Relaxed crystal structures

BaZn2Sn2 (P4/nmm), relaxed in PBE:
{"group": "P4/nmm", "origin": 2, "cell": {"a": 4.818, "c": 11.331}, "sites": [["Ba", "2c", 0.25, 0.25, 0.2405], ["Zn", "2a", 0.75, 0.25, 0], ["Zn", "2c", 0.25, 0.25, 0.6352], ["Sn", "2b", 0.75, 0.25, 0.5], ["Sn", "2c", 0.25, 0.25, 0.8731]]}

K2BaSn4 (I4/mcm), relaxed in PBE:
{"group": "I4/mcm", "cell": {"a": 9.035, "c": 13.828}, "sites": [["Ba", "4a", 0, 0, 0.25], ["K", "8h", 0.3432, 0.8432, 0], ["Sn", "16l", 0.1426, 0.6426, 0.1942]]}

K2BaSn4 (I41md), relaxed in PBE:
{"group": "I4_1md", "cell": {"a": 6.78, "c": 25.984}, "sites": [["Ba", "4a", 0, 0, 0.829], ["K", "4a", 0, 0, 0.1689], ["K", "4a", 0, 0, 0.4812], ["Sn", "8b", 0, 0.2238, 0.9593], ["Sn", "8b", 0, 0.7301, 0.2899]]}

Cs2BaSn4 (P21/m), relaxed in PBE:
{"group": "P2_1/m", "cell": {"a": 8.614, "b": 7.928, "c": 9.857, "beta": 94.26}, "sites": [["Ba", "2e", 0.1869, 0.25, 0.0498], ["Cs", "2e", 0.5771, 0.75, 0.3608], ["Cs", "2e", 0.8708, 0.25, 0.5922], ["Sn", "4f", 0.8649, 0.0643, 0.2186], ["Sn", "2e", 0.7097, 0.25, 0.9829], ["Sn", "2e", 0.5697, 0.25, 0.2501]]}

BaSr5Sn3 (Imm2), relaxed in PBE:
{"group": "Imm2", "cell": {"a": 5.731, "b": 17.212, "c": 8.108}, "sites": [["Ba", "2b", 0, 0.5, 0.25], ["Sr", "2b", 0, 0.5, 0.7517], ["Sr", "4d", 0, 0.1665, 0.2425], ["Sr", "4d", 0, 0.1677, 0.7416], ["Sn", "2a", 0, 0, 0.0041], ["Sn", "4d", 0, 0.3307, 0.9912]]}

BaMgSn5 (Cc), relaxed in PBE:
{"group": "Cc", "cell": {"a": 9.463, "b": 9.117, "c": 12.451, "beta": 110.24}, "sites": [["Ba", "4a", 0.687, 0.2856, 0.25], ["Mg", "4a", 0.5424, 0.1019, -0.0426], ["Sn", "4a", 0.0145, 0.1143, -0.0482], ["Sn", "4a", 0.8488, 0.0268, 0.0966], ["Sn", "4a", 0.3271, 0.2024, 0.0731], ["Sn", "4a", 0.8651, 0.3683, 0.8116], ["Sn", "4a", 0.0574, 0.8619, 0.8174]]}

BaIn2Sn4 (Cc), relaxed in PBE:
{"group": "Cc", "cell": {"a": 9.415, "b": 9.323, "c": 12.301, "beta": 109.87}, "sites": [["Ba", "4a", 0.687, 0.3268, 0.25], ["In", "4a", 0.5264, 0.0986, 0.9915], ["In", "4a", 0.0194, 0.1016, 0.9871], ["Sn", "4a", 0.8407, 0.0263, 0.1267], ["Sn", "4a", 0.3192, 0.2066, 0.1113], ["Sn", "4a", 0.8712, 0.3472, 0.8575], ["Sn", "4a", 0.0537, 0.856, 0.8542]]}

BaSrCa2Sn2 (Pmn21), relaxed in PBE:
{"group": "Pmn2_1", "cell": {"a": 5.253, "b": 8.682, "c": 9.718}, "sites": [["Ca", "2a", 0, 0.3996, 0.071], ["Ca", "2a", 0, 0.8933, 0.4303], ["Ba", "2a", 0, 0.2688, 0.6812], ["Sr", "2a", 0, 0.7735, 0.8174], ["Sn", "2a", 0, 0.025, 0.1097], ["Sn", "2a", 0, 0.5147, 0.3903]]}

BaSn2 (P-3m1), relaxed in PBE:
{"group": "P-3m1", "cell": {"a": 4.753, "c": 5.586}, "sites": [["Ba", "1b", 0, 0, 0.5], ["Sn", "2d", "1/3", "2/3", 0.1048]]}
